Relaxed structures from a DFT study of Mg on Al's site next to a vacancy of O in Al2O3 (R-3c)

They can include metastable forms and reference structures, such as a clean host or a free molecule. Learned potentials proposed many of the starting structures, and made any amorphous part.

A periodic cell (Al75MgO113, net moment 1 μB), relaxed in DD-r2SCAN (32.2% exact exchange):
189
Lattice="4.7188 10.8976 -4.2966 7.0782 -9.5354 -4.2966 -11.797 -1.3622 -4.2966" pbc="T T T"
O -0.722 -1.468 -11.825
O 1.634 0.11 -11.821
O -0.911 1.362 -11.825
Al -0.002 0.002 -10.977
Al 0 -2.725 -10.502
Al -2.362 1.362 -10.499
Al 2.36 1.362 -10.504
O -1.638 -5.336 -9.666
O -3.806 -4.082 -9.661
O 0.912 -4.087 -9.667
O -1.635 -2.832 -9.669
O 3.077 -2.834 -9.671
O -3.994 -1.253 -9.673
O 0.722 -1.253 -9.672
O 5.441 -1.251 -9.67
O -1.445 -0.002 -9.673
O 3.272 -0.001 -9.674
O -3.994 1.252 -9.667
O 0.72 1.25 -9.674
O 5.441 1.253 -9.67
O -1.636 2.834 -9.67
O 3.081 2.835 -9.674
O -3.803 4.08 -9.665
O 0.913 4.084 -9.667
O -1.637 5.337 -9.664
Al -0.002 -5.452 -8.832
Al -4.72 -5.445 -8.825
Al -2.361 -1.361 -8.838
Al 2.359 -1.358 -8.83
Al 7.073 -1.363 -8.829
Al -4.722 2.719 -8.829
Al 0.001 2.721 -8.829
Al 4.715 2.724 -8.83
Al -2.351 6.808 -8.823
Al -4.72 -8.164 -8.353
Al -2.359 -4.092 -8.358
Al 2.357 -4.085 -8.355
Al -4.727 -0.008 -8.357
Al 0.005 0.002 -8.355
Al 4.714 0.002 -8.352
Al -2.359 4.086 -8.354
Al 2.357 4.079 -8.35
Al 9.427 0.001 -8.348
Al -4.716 8.176 -8.33
O -0.914 -9.54 -7.524
O -3.084 -8.289 -7.525
O -5.446 -6.703 -7.513
O -0.721 -6.702 -7.519
O -3.273 -5.449 -7.515
O 1.446 -5.448 -7.517
O -5.444 -4.205 -7.516
O -0.723 -4.197 -7.518
O 3.993 -4.199 -7.519
O -3.076 -2.621 -7.517
O 1.632 -2.615 -7.515
O 6.356 -2.614 -7.519
O -5.604 -1.389 -7.523
O -0.912 -1.36 -7.515
O 3.808 -1.376 -7.537
O 8.523 -1.357 -7.519
O -3.087 -0.115 -7.527
O 1.638 -0.114 -7.526
O 6.353 -0.11 -7.521
O -5.431 1.476 -7.517
O -0.742 1.47 -7.532
O 3.996 1.473 -7.527
O 8.712 1.476 -7.517
O -3.274 2.729 -7.518
O 1.436 2.717 -7.523
O 6.165 2.726 -7.521
O -5.443 3.98 -7.52
O -0.727 3.976 -7.518
O 4.004 3.988 -7.541
O 8.714 3.979 -7.52
O -7.799 5.564 -7.521
O -3.082 5.56 -7.517
O 1.639 5.56 -7.52
O -5.634 6.814 -7.521
O -0.912 6.811 -7.519
O -3.08 8.065 -7.52
Al -7.076 -6.812 -6.679
Al -2.358 -6.813 -6.683
Al 2.358 -6.81 -6.679
Al -4.717 -2.737 -6.684
Al -0.002 -2.728 -6.686
Al 4.72 -2.725 -6.686
Al 9.437 -2.718 -6.684
Al -7.073 1.358 -6.686
Al -2.374 1.363 -6.696
Al 7.072 1.363 -6.68
Al -4.719 5.447 -6.681
Al 0.001 5.446 -6.68
Al 4.713 5.447 -6.683
Al -2.355 9.537 -6.679
Al 2.364 1.36 -6.638
Al 2.356 -9.533 -6.202
Al -4.718 -5.453 -6.204
Al 0 -5.45 -6.207
Al 4.721 -5.448 -6.208
Al -2.378 -1.376 -6.224
Al 2.37 -1.362 -6.214
Al 7.073 -1.362 -6.204
Al -7.053 -1.347 -6.216
Al -9.448 2.729 -6.215
Al -4.723 2.727 -6.207
Al -0.002 2.72 -6.211
Al 4.711 2.728 -6.211
Al -2.359 6.811 -6.202
Al 2.359 6.806 -6.204
Al 7.077 6.785 -6.205
O 3.082 -8.063 -5.368
O 0.916 -6.809 -5.372
O 5.639 -6.823 -5.379
O -1.636 -5.556 -5.374
O 3.086 -5.562 -5.37
O -8.717 -3.994 -5.355
O -3.994 -3.978 -5.37
O 0.725 -3.97 -5.368
O 5.442 -3.98 -5.369
O -6.166 -2.727 -5.369
O -1.44 -2.714 -5.366
O 3.273 -2.734 -5.375
O -8.722 -1.48 -5.389
O -3.997 -1.477 -5.367
O 5.44 -1.476 -5.368
O -1.684 0.105 -5.386
O 3.101 0.071 -5.402
O 0.86 1.326 -5.405
O -8.521 1.361 -5.371
O -3.81 1.367 -5.368
O 5.638 1.364 -5.374
O -6.354 2.615 -5.369
O -1.64 2.608 -5.364
O 3.086 2.654 -5.429
O -3.996 4.197 -5.369
O 0.715 4.2 -5.374
O 5.446 4.202 -5.376
O -1.448 5.451 -5.37
O 3.274 5.453 -5.371
O 0.721 6.707 -5.376
O 5.443 6.704 -5.372
O 3.085 8.292 -5.38
O 0.912 9.535 -5.371
O 7.793 -5.557 -5.346
O 0.733 -1.456 -5.346
O -6.34 0.111 -5.346
Al -0.081 0.007 -4.626
Al 4.708 -8.164 -4.523
Al -2.355 -4.088 -4.534
Al 2.366 -4.09 -4.538
Al -9.43 0.002 -4.539
Al -4.714 -0.001 -4.529
Al 4.702 0.013 -4.535
Al -2.359 4.092 -4.534
Al 2.358 4.063 -4.536
Al 4.715 8.165 -4.531
Al 2.354 -6.812 -4.058
Al -4.718 -2.725 -4.06
Al 0.012 -2.723 -4.058
Al 4.72 -2.725 -4.066
Al -7.073 1.36 -4.061
Al -2.37 1.373 -4.063
Al 0.009 5.449 -4.057
Al 4.713 5.443 -4.06
Mg 2.357 1.358 -4.002
O 1.636 -5.335 -3.223
O -0.91 -4.078 -3.222
O 3.804 -4.088 -3.219
O -3.076 -2.832 -3.226
O 1.642 -2.831 -3.216
O -5.433 -1.253 -3.216
O 3.988 -1.265 -3.217
O -0.685 -1.224 -3.224
O -3.26 0.003 -3.221
O -0.669 1.223 -3.234
O 4.097 1.226 -3.185
O -5.436 1.253 -3.215
O -3.078 2.83 -3.217
O 1.601 2.929 -3.189
O -0.923 4.091 -3.221
O 3.811 4.086 -3.223
O 1.639 5.373 -3.225
Al -2.37 -1.369 -2.385
Al 0.009 2.742 -2.39
Al 2.405 -1.429 -2.327
Al -0.06 -0.009 -1.865
O 0.915 -1.355 -1.089
O -1.66 -0.108 -1.067
O 0.74 1.447 -1.108

A periodic cell (Al75MgO113, charge -1), relaxed in DD-r2SCAN (32.2% exact exchange):
189
Lattice="4.7188 10.8976 -4.2966 7.0782 -9.5354 -4.2966 -11.797 -1.3622 -4.2966" pbc="T T T"
O -0.728 -1.474 -11.811
O 1.637 0.109 -11.818
O -0.912 1.363 -11.819
Al 0.002 -0.001 -10.981
Al 0.002 -2.724 -10.504
Al -2.358 1.364 -10.506
Al 2.359 1.36 -10.505
O -1.64 -5.337 -9.664
O -3.807 -4.079 -9.659
O 0.911 -4.09 -9.667
O -1.635 -2.834 -9.666
O 3.078 -2.837 -9.672
O -3.989 -1.251 -9.673
O 0.723 -1.254 -9.669
O 5.443 -1.252 -9.671
O -1.445 -0.001 -9.672
O 3.274 -0.002 -9.673
O -3.99 1.255 -9.669
O 0.721 1.251 -9.673
O 5.443 1.252 -9.668
O -1.638 2.838 -9.671
O 3.081 2.834 -9.67
O -3.807 4.092 -9.669
O 0.911 4.085 -9.666
O -1.639 5.341 -9.666
Al -0.003 -5.453 -8.833
Al -4.726 -5.441 -8.823
Al -2.357 -1.36 -8.832
Al 2.36 -1.36 -8.831
Al 7.075 -1.362 -8.828
Al -4.719 2.725 -8.833
Al 0 2.721 -8.827
Al 4.716 2.722 -8.826
Al -2.368 6.817 -8.837
Al -4.718 -8.166 -8.356
Al -2.359 -4.09 -8.356
Al 2.358 -4.088 -8.358
Al -4.724 -0.007 -8.354
Al 0.007 0.003 -8.352
Al 4.712 0.002 -8.351
Al 9.438 0.002 -8.356
Al -2.36 4.089 -8.357
Al -4.72 8.17 -8.378
Al 2.358 4.075 -8.347
O -0.913 -9.534 -7.515
O -3.083 -8.283 -7.517
O -5.448 -6.7 -7.511
O -0.722 -6.703 -7.519
O 1.446 -5.451 -7.52
O -3.274 -5.446 -7.512
O -5.445 -4.201 -7.515
O -0.722 -4.199 -7.52
O 3.991 -4.198 -7.52
O -3.075 -2.618 -7.516
O 1.634 -2.62 -7.522
O 6.356 -2.614 -7.519
O -5.598 -1.385 -7.522
O -0.912 -1.362 -7.52
O 3.81 -1.381 -7.542
O 8.522 -1.354 -7.517
O -3.082 -0.113 -7.521
O 1.64 -0.116 -7.527
O 6.354 -0.109 -7.52
O -5.429 1.477 -7.517
O -0.741 1.473 -7.539
O 3.997 1.474 -7.527
O 8.715 1.475 -7.523
O -3.272 2.729 -7.52
O 1.438 2.717 -7.523
O 6.169 2.726 -7.522
O -5.444 3.978 -7.521
O -0.728 3.977 -7.52
O 4.006 3.987 -7.539
O 8.716 3.978 -7.521
O -7.8 5.56 -7.517
O -3.084 5.559 -7.519
O 1.635 5.554 -7.518
O -5.634 6.81 -7.516
O -0.915 6.808 -7.519
O -3.083 8.064 -7.52
Al -7.085 -6.808 -6.682
Al -2.36 -6.812 -6.679
Al 2.36 -6.811 -6.681
Al -4.714 -2.73 -6.682
Al 0 -2.728 -6.684
Al 4.719 -2.723 -6.682
Al 9.436 -2.717 -6.683
Al -7.075 1.354 -6.688
Al -2.363 1.361 -6.687
Al 7.076 1.365 -6.681
Al -4.721 5.449 -6.685
Al -0.003 5.443 -6.679
Al 4.72 5.446 -6.682
Al -2.361 9.535 -6.682
Al 2.362 1.358 -6.612
Al 2.358 -9.534 -6.205
Al -4.722 -5.452 -6.204
Al -0.001 -5.454 -6.208
Al 4.718 -5.445 -6.208
Al -7.07 -1.355 -6.214
Al -2.361 -1.367 -6.209
Al 2.364 -1.363 -6.214
Al 7.073 -1.359 -6.203
Al -9.454 2.729 -6.214
Al -4.72 2.724 -6.21
Al 0 2.713 -6.208
Al 4.708 2.724 -6.207
Al -2.361 6.812 -6.21
Al 2.359 6.801 -6.201
Al 7.078 6.833 -6.206
O 3.086 -8.064 -5.371
O 0.916 -6.814 -5.374
O 5.63 -6.81 -5.373
O -1.639 -5.56 -5.373
O 3.082 -5.561 -5.371
O -8.719 -3.97 -5.368
O -3.996 -3.98 -5.369
O 0.721 -3.983 -5.373
O 5.439 -3.975 -5.369
O -6.161 -2.724 -5.368
O -1.448 -2.731 -5.374
O 3.27 -2.734 -5.376
O -8.714 -1.464 -5.367
O -3.99 -1.477 -5.364
O 0.72 -1.483 -5.373
O 5.441 -1.473 -5.37
O -1.65 0.106 -5.372
O 3.111 0.068 -5.42
O 0.86 1.332 -5.415
O -8.522 1.365 -5.367
O -3.806 1.363 -5.37
O 5.644 1.364 -5.375
O -6.352 2.615 -5.369
O -1.643 2.615 -5.372
O 3.091 2.644 -5.42
O -3.997 4.196 -5.371
O 0.714 4.198 -5.372
O 5.447 4.198 -5.375
O 3.271 5.443 -5.368
O -1.45 5.452 -5.371
O 0.719 6.704 -5.373
O 5.439 6.7 -5.371
O 3.078 8.279 -5.368
O 0.913 9.537 -5.37
O 7.79 -5.545 -5.344
O -6.34 0.11 -5.346
Al -0.008 -0.004 -4.55
Al 4.724 -8.176 -4.539
Al -2.36 -4.092 -4.53
Al 2.358 -4.088 -4.533
Al -9.437 0.002 -4.538
Al -4.713 -0.002 -4.529
Al 4.696 0.019 -4.533
Al 2.359 4.038 -4.532
Al -2.359 4.089 -4.534
Al 4.714 8.165 -4.528
Al 2.359 -6.812 -4.058
Al -4.721 -2.728 -4.058
Al -0.002 -2.727 -4.062
Al 4.711 -2.713 -4.058
Al -7.075 1.357 -4.063
Al -2.358 1.363 -4.063
Al 0.011 5.447 -4.056
Al 4.709 5.441 -4.062
Mg 2.301 1.274 -3.928
O 1.638 -5.339 -3.224
O -0.916 -4.089 -3.222
O 3.804 -4.084 -3.224
O -3.086 -2.84 -3.22
O 1.628 -2.842 -3.225
O -5.438 -1.255 -3.216
O -0.741 -1.263 -3.235
O 3.99 -1.253 -3.222
O -3.273 0.001 -3.221
O 4.101 1.231 -3.187
O -5.439 1.253 -3.216
O -0.714 1.251 -3.226
O -3.083 2.833 -3.223
O 1.596 2.93 -3.184
O -0.926 4.095 -3.22
O 3.811 4.085 -3.22
O 1.638 5.374 -3.222
Al -2.363 -1.365 -2.383
Al 2.294 -1.288 -2.448
Al 0.001 2.737 -2.385
Al 0.02 -0.014 -1.935
O 0.898 -1.372 -1.052
O -1.631 -0.113 -1.081
O 0.725 1.475 -1.08

A periodic cell (Al75MgO113, charge +1), relaxed in r2SCAN:
189
Lattice="4.7594 10.9914 -4.332 7.1392 -9.6175 -4.332 -11.8986 -1.3739 -4.332" pbc="T T T"
O -0.722 -1.474 -11.941
O 1.646 0.11 -11.926
O -0.916 1.372 -11.931
Al -0.005 0.004 -11.068
Al -0.001 -2.75 -10.587
Al -2.388 1.371 -10.576
Al 2.38 1.375 -10.589
O -1.65 -2.853 -9.752
O -4.035 -1.266 -9.753
O 0.727 -1.263 -9.754
O -1.458 -0.004 -9.755
O 3.298 0 -9.756
O 0.727 1.26 -9.756
O 5.484 1.266 -9.752
O 3.107 2.86 -9.76
O -1.65 -5.381 -9.749
O -3.838 -4.12 -9.744
O 0.921 -4.12 -9.747
O 3.102 -2.856 -9.747
O 5.486 -1.261 -9.748
O -4.034 1.259 -9.744
O -1.647 2.851 -9.748
O -3.828 4.096 -9.739
O 0.925 4.119 -9.75
O -1.643 5.374 -9.738
Al -4.756 -5.494 -8.903
Al -0.001 -5.498 -8.908
Al -2.387 -1.373 -8.92
Al 2.378 -1.367 -8.905
Al 7.131 -1.375 -8.905
Al -4.765 2.733 -8.897
Al 0.003 2.745 -8.907
Al 4.754 2.752 -8.912
Al -2.345 6.85 -8.875
Al -4.763 -8.228 -8.416
Al -2.38 -4.129 -8.428
Al 2.377 -4.118 -8.417
Al -4.772 -0.01 -8.426
Al 0.001 0.002 -8.425
Al 4.756 0.003 -8.42
Al 9.497 0.001 -8.406
Al -2.376 4.114 -8.413
Al 2.378 4.121 -8.424
Al -4.751 8.246 -8.352
O -0.924 -9.632 -7.598
O -3.111 -8.367 -7.597
O -5.491 -6.761 -7.576
O -0.727 -6.76 -7.584
O -3.302 -5.498 -7.581
O 1.458 -5.491 -7.576
O -5.492 -4.244 -7.579
O -0.73 -4.232 -7.58
O 4.028 -4.236 -7.581
O -3.105 -2.645 -7.582
O 1.644 -2.63 -7.57
O 6.409 -2.635 -7.581
O -5.663 -1.405 -7.587
O -0.918 -1.369 -7.571
O 3.838 -1.381 -7.592
O 8.595 -1.369 -7.582
O -3.12 -0.12 -7.596
O 1.651 -0.111 -7.586
O 6.406 -0.111 -7.583
O -5.481 1.486 -7.578
O -0.746 1.479 -7.587
O 4.03 1.487 -7.592
O 8.783 1.491 -7.571
O -3.304 2.75 -7.576
O 1.446 2.741 -7.59
O 6.216 2.752 -7.584
O -5.487 4.015 -7.581
O -0.731 4.008 -7.576
O 4.041 4.029 -7.613
O 8.788 4.015 -7.58
O -7.865 5.617 -7.588
O -3.098 5.601 -7.564
O 1.658 5.615 -7.584
O -5.685 6.876 -7.587
O -0.914 6.872 -7.578
O -3.101 8.135 -7.58
Al -2.405 1.373 -6.763
Al -7.127 -6.875 -6.731
Al -2.377 -6.872 -6.746
Al 2.377 -6.866 -6.736
Al -4.762 -2.767 -6.743
Al -0.006 -2.754 -6.749
Al 4.759 -2.749 -6.747
Al 9.519 -2.74 -6.743
Al -7.133 1.373 -6.74
Al 2.384 1.378 -6.728
Al 7.128 1.374 -6.737
Al -4.756 5.491 -6.734
Al 0.006 5.495 -6.737
Al 4.745 5.498 -6.746
Al -2.371 9.621 -6.734
Al -4.754 -5.501 -6.253
Al 0.001 -5.492 -6.256
Al 4.766 -5.498 -6.257
Al -7.101 -1.353 -6.267
Al -2.414 -1.397 -6.287
Al 2.396 -1.369 -6.263
Al 7.132 -1.376 -6.253
Al -9.524 2.755 -6.266
Al -4.766 2.753 -6.251
Al -0.005 2.75 -6.262
Al 4.76 2.763 -6.272
Al 2.378 6.874 -6.26
Al 2.373 -9.612 -6.249
Al 7.139 6.788 -6.246
Al -2.378 6.867 -6.238
O -8.807 -1.515 -5.47
O 3.113 2.713 -5.504
O 3.104 -8.13 -5.41
O 0.925 -6.862 -5.417
O 5.697 -6.895 -5.429
O -1.649 -5.598 -5.422
O 3.116 -5.61 -5.412
O 7.863 -5.616 -5.393
O -4.026 -4.01 -5.416
O 0.736 -3.989 -5.409
O 5.491 -4.018 -5.413
O -6.227 -2.756 -5.414
O 3.304 -2.757 -5.419
O -1.444 -2.721 -5.406
O -4.039 -1.49 -5.416
O 5.483 -1.49 -5.41
O 0.758 -1.437 -5.358
O -6.397 0.112 -5.392
O -1.733 0.107 -5.445
O 3.114 0.081 -5.422
O 0.875 1.337 -5.435
O -8.595 1.368 -5.422
O -3.849 1.382 -5.41
O 5.677 1.378 -5.419
O -6.411 2.638 -5.413
O -1.652 2.624 -5.4
O -4.031 4.233 -5.409
O 0.723 4.241 -5.421
O 5.494 4.245 -5.423
O -1.456 5.499 -5.409
O 3.306 5.517 -5.42
O 0.73 6.768 -5.422
O 5.494 6.765 -5.418
O 3.118 8.378 -5.437
O 0.914 9.615 -5.417
O -8.777 -4.091 -5.349
Al -0.137 0.02 -4.731
Al -2.369 -4.118 -4.579
Al 2.394 -4.125 -4.582
Al -9.507 -0.002 -4.584
Al -4.758 -0.001 -4.57
Al 4.748 0.009 -4.578
Al -2.379 4.13 -4.573
Al 2.378 4.138 -4.585
Al 4.756 8.236 -4.577
Al 4.733 -8.221 -4.547
Al 2.37 -6.869 -4.091
Al 4.767 -2.76 -4.107
Al -4.756 -2.744 -4.095
Al 0.025 -2.737 -4.085
Al -7.133 1.373 -4.092
Al -2.405 1.393 -4.099
Mg 2.448 1.486 -4.118
Al 0.005 5.499 -4.088
Al 4.76 5.493 -4.091
O 1.649 -5.376 -3.25
O -0.911 -4.099 -3.252
O -3.096 -2.848 -3.26
O -0.627 1.21 -3.267
O 3.844 4.122 -3.257
O 1.654 5.421 -3.256
O 3.837 -4.126 -3.238
O 1.674 -2.839 -3.235
O -5.477 -1.262 -3.244
O 4.007 -1.286 -3.242
O -0.635 -1.198 -3.244
O -3.28 0.005 -3.249
O 4.122 1.232 -3.209
O -5.481 1.263 -3.241
O -3.1 2.853 -3.238
O 1.621 2.96 -3.223
O -0.928 4.123 -3.248
Al -2.405 -1.382 -2.405
Al 0.019 2.768 -2.419
Al 2.53 -1.578 -2.253
Al -0.133 -0.004 -1.814
O 0.768 1.43 -1.155
O 0.947 -1.35 -1.149
O -1.714 -0.106 -1.061

A periodic cell (Al75MgO113, net moment 1 μB), relaxed in r2SCAN:
189
Lattice="4.7594 10.9914 -4.332 7.1392 -9.6175 -4.332 -11.8986 -1.3739 -4.332" pbc="T T T"
O -0.729 -1.481 -11.922
O 1.648 0.111 -11.918
O -0.919 1.374 -11.923
Al -0.002 0.002 -11.07
Al 0 -2.749 -10.586
Al -2.383 1.374 -10.583
Al 2.38 1.374 -10.588
O 3.104 -2.859 -9.75
O -4.028 -1.264 -9.753
O 0.728 -1.264 -9.751
O -1.458 -0.002 -9.753
O 3.301 -0.001 -9.754
O 0.727 1.261 -9.753
O 3.107 2.86 -9.753
O -1.652 -5.383 -9.746
O -3.839 -4.117 -9.741
O 0.92 -4.122 -9.747
O -1.649 -2.856 -9.748
O 5.488 -1.262 -9.75
O -4.029 1.263 -9.747
O 5.487 1.264 -9.749
O -1.65 2.858 -9.749
O -3.836 4.115 -9.745
O 0.921 4.119 -9.747
O -1.651 5.383 -9.744
Al -4.761 -5.491 -8.9
Al -0.002 -5.499 -8.907
Al -2.382 -1.372 -8.913
Al 2.379 -1.37 -8.905
Al 7.134 -1.375 -8.904
Al -4.762 2.742 -8.903
Al 0.001 2.745 -8.904
Al 4.755 2.748 -8.904
Al -2.371 6.867 -8.898
Al -4.761 -8.234 -8.42
Al -2.379 -4.127 -8.425
Al 2.378 -4.121 -8.421
Al -4.768 -0.008 -8.423
Al 0.005 0.002 -8.421
Al 4.754 0.002 -8.418
Al 9.509 0.001 -8.414
Al -2.379 4.121 -8.42
Al 2.377 4.115 -8.417
Al -4.757 8.246 -8.396
O -0.922 -9.623 -7.586
O -3.11 -8.36 -7.587
O -5.493 -6.76 -7.575
O -0.727 -6.76 -7.581
O -3.302 -5.496 -7.577
O 1.459 -5.495 -7.579
O -5.491 -4.241 -7.578
O -0.729 -4.234 -7.58
O 4.027 -4.235 -7.581
O -3.102 -2.643 -7.579
O 1.646 -2.637 -7.576
O 6.411 -2.636 -7.581
O -5.652 -1.4 -7.585
O -0.919 -1.372 -7.576
O 3.841 -1.388 -7.599
O 8.596 -1.368 -7.581
O -3.114 -0.116 -7.589
O 1.652 -0.115 -7.587
O 6.408 -0.111 -7.583
O -5.478 1.488 -7.579
O -0.748 1.483 -7.595
O 4.03 1.486 -7.589
O 8.787 1.489 -7.579
O 1.448 2.74 -7.585
O 6.218 2.75 -7.583
O -3.303 2.753 -7.58
O -5.49 4.013 -7.581
O -0.733 4.01 -7.58
O 4.039 4.023 -7.603
O 8.79 4.013 -7.582
O -7.866 5.612 -7.583
O -3.109 5.608 -7.579
O 1.653 5.608 -7.582
O -5.683 6.872 -7.583
O -0.92 6.87 -7.581
O -3.107 8.135 -7.582
Al -2.394 1.375 -6.754
Al -7.137 -6.87 -6.736
Al -2.378 -6.871 -6.74
Al 2.379 -6.868 -6.736
Al -4.758 -2.76 -6.741
Al -0.002 -2.752 -6.743
Al 4.76 -2.748 -6.743
Al 9.518 -2.742 -6.741
Al -7.135 1.369 -6.743
Al 2.384 1.372 -6.694
Al 7.133 1.375 -6.737
Al -4.76 5.494 -6.738
Al 0.001 5.493 -6.737
Al 4.753 5.494 -6.741
Al -2.375 9.62 -6.736
Al 2.376 -9.614 -6.251
Al -4.758 -5.5 -6.253
Al 0 -5.497 -6.256
Al 4.762 -5.495 -6.257
Al -7.114 -1.358 -6.265
Al -2.398 -1.388 -6.273
Al 2.391 -1.373 -6.262
Al 7.134 -1.373 -6.252
Al -4.764 2.75 -6.255
Al -0.003 2.744 -6.26
Al -9.53 2.753 -6.264
Al 4.751 2.752 -6.259
Al 7.138 6.844 -6.253
Al -2.38 6.87 -6.251
Al 2.379 6.865 -6.253
O 0.868 1.338 -5.45
O 3.113 2.676 -5.473
O 3.109 -8.132 -5.412
O 0.924 -6.868 -5.416
O 5.687 -6.881 -5.423
O -1.651 -5.604 -5.418
O 3.112 -5.61 -5.414
O 7.86 -5.605 -5.39
O -8.792 -4.028 -5.399
O -4.028 -4.012 -5.414
O 0.731 -4.004 -5.413
O 5.489 -4.014 -5.413
O 3.301 -2.758 -5.419
O -6.219 -2.75 -5.413
O -1.452 -2.738 -5.411
O -8.797 -1.492 -5.433
O -4.031 -1.49 -5.411
O 0.739 -1.468 -5.389
O 5.486 -1.488 -5.412
O -6.395 0.112 -5.39
O -1.697 0.106 -5.431
O 3.127 0.071 -5.446
O -8.595 1.373 -5.416
O -3.843 1.378 -5.413
O 5.686 1.376 -5.418
O -6.409 2.638 -5.413
O -1.655 2.631 -5.408
O -4.031 4.233 -5.413
O 0.721 4.236 -5.418
O 5.493 4.238 -5.42
O -1.46 5.498 -5.414
O 3.302 5.5 -5.415
O 0.727 6.764 -5.42
O 5.489 6.761 -5.416
O 3.112 8.363 -5.424
O 0.92 9.617 -5.415
Al -0.08 0.009 -4.664
Al 4.75 -8.234 -4.563
Al -2.375 -4.124 -4.574
Al 2.387 -4.125 -4.577
Al -9.512 0.002 -4.579
Al -4.755 -0.001 -4.569
Al 4.742 0.013 -4.574
Al -2.379 4.128 -4.574
Al 2.379 4.096 -4.576
Al 4.755 8.235 -4.57
Al 2.375 -6.871 -4.089
Al -4.759 -2.748 -4.091
Al 0.012 -2.746 -4.089
Al 4.761 -2.748 -4.098
Al -7.134 1.371 -4.093
Al -2.391 1.385 -4.095
Al 0.01 5.496 -4.088
Al 4.754 5.489 -4.091
Mg 2.376 1.368 -4.032
O -3.103 -2.856 -3.253
O -0.692 -1.236 -3.251
O -0.677 1.235 -3.261
O 3.843 4.12 -3.25
O 1.653 5.419 -3.251
O 1.65 -5.381 -3.25
O -0.918 -4.113 -3.249
O 3.837 -4.123 -3.246
O 1.656 -2.856 -3.243
O -5.48 -1.264 -3.243
O 4.023 -1.275 -3.244
O -3.289 0.003 -3.248
O 4.132 1.236 -3.211
O -5.482 1.263 -3.241
O -3.105 2.855 -3.243
O 1.615 2.954 -3.215
O -0.931 4.126 -3.247
Al -2.391 -1.38 -2.406
Al 0.01 2.765 -2.412
Al 2.426 -1.44 -2.348
Al -0.058 -0.011 -1.881
O 0.922 -1.367 -1.096
O -1.673 -0.11 -1.076
O 0.747 1.459 -1.118
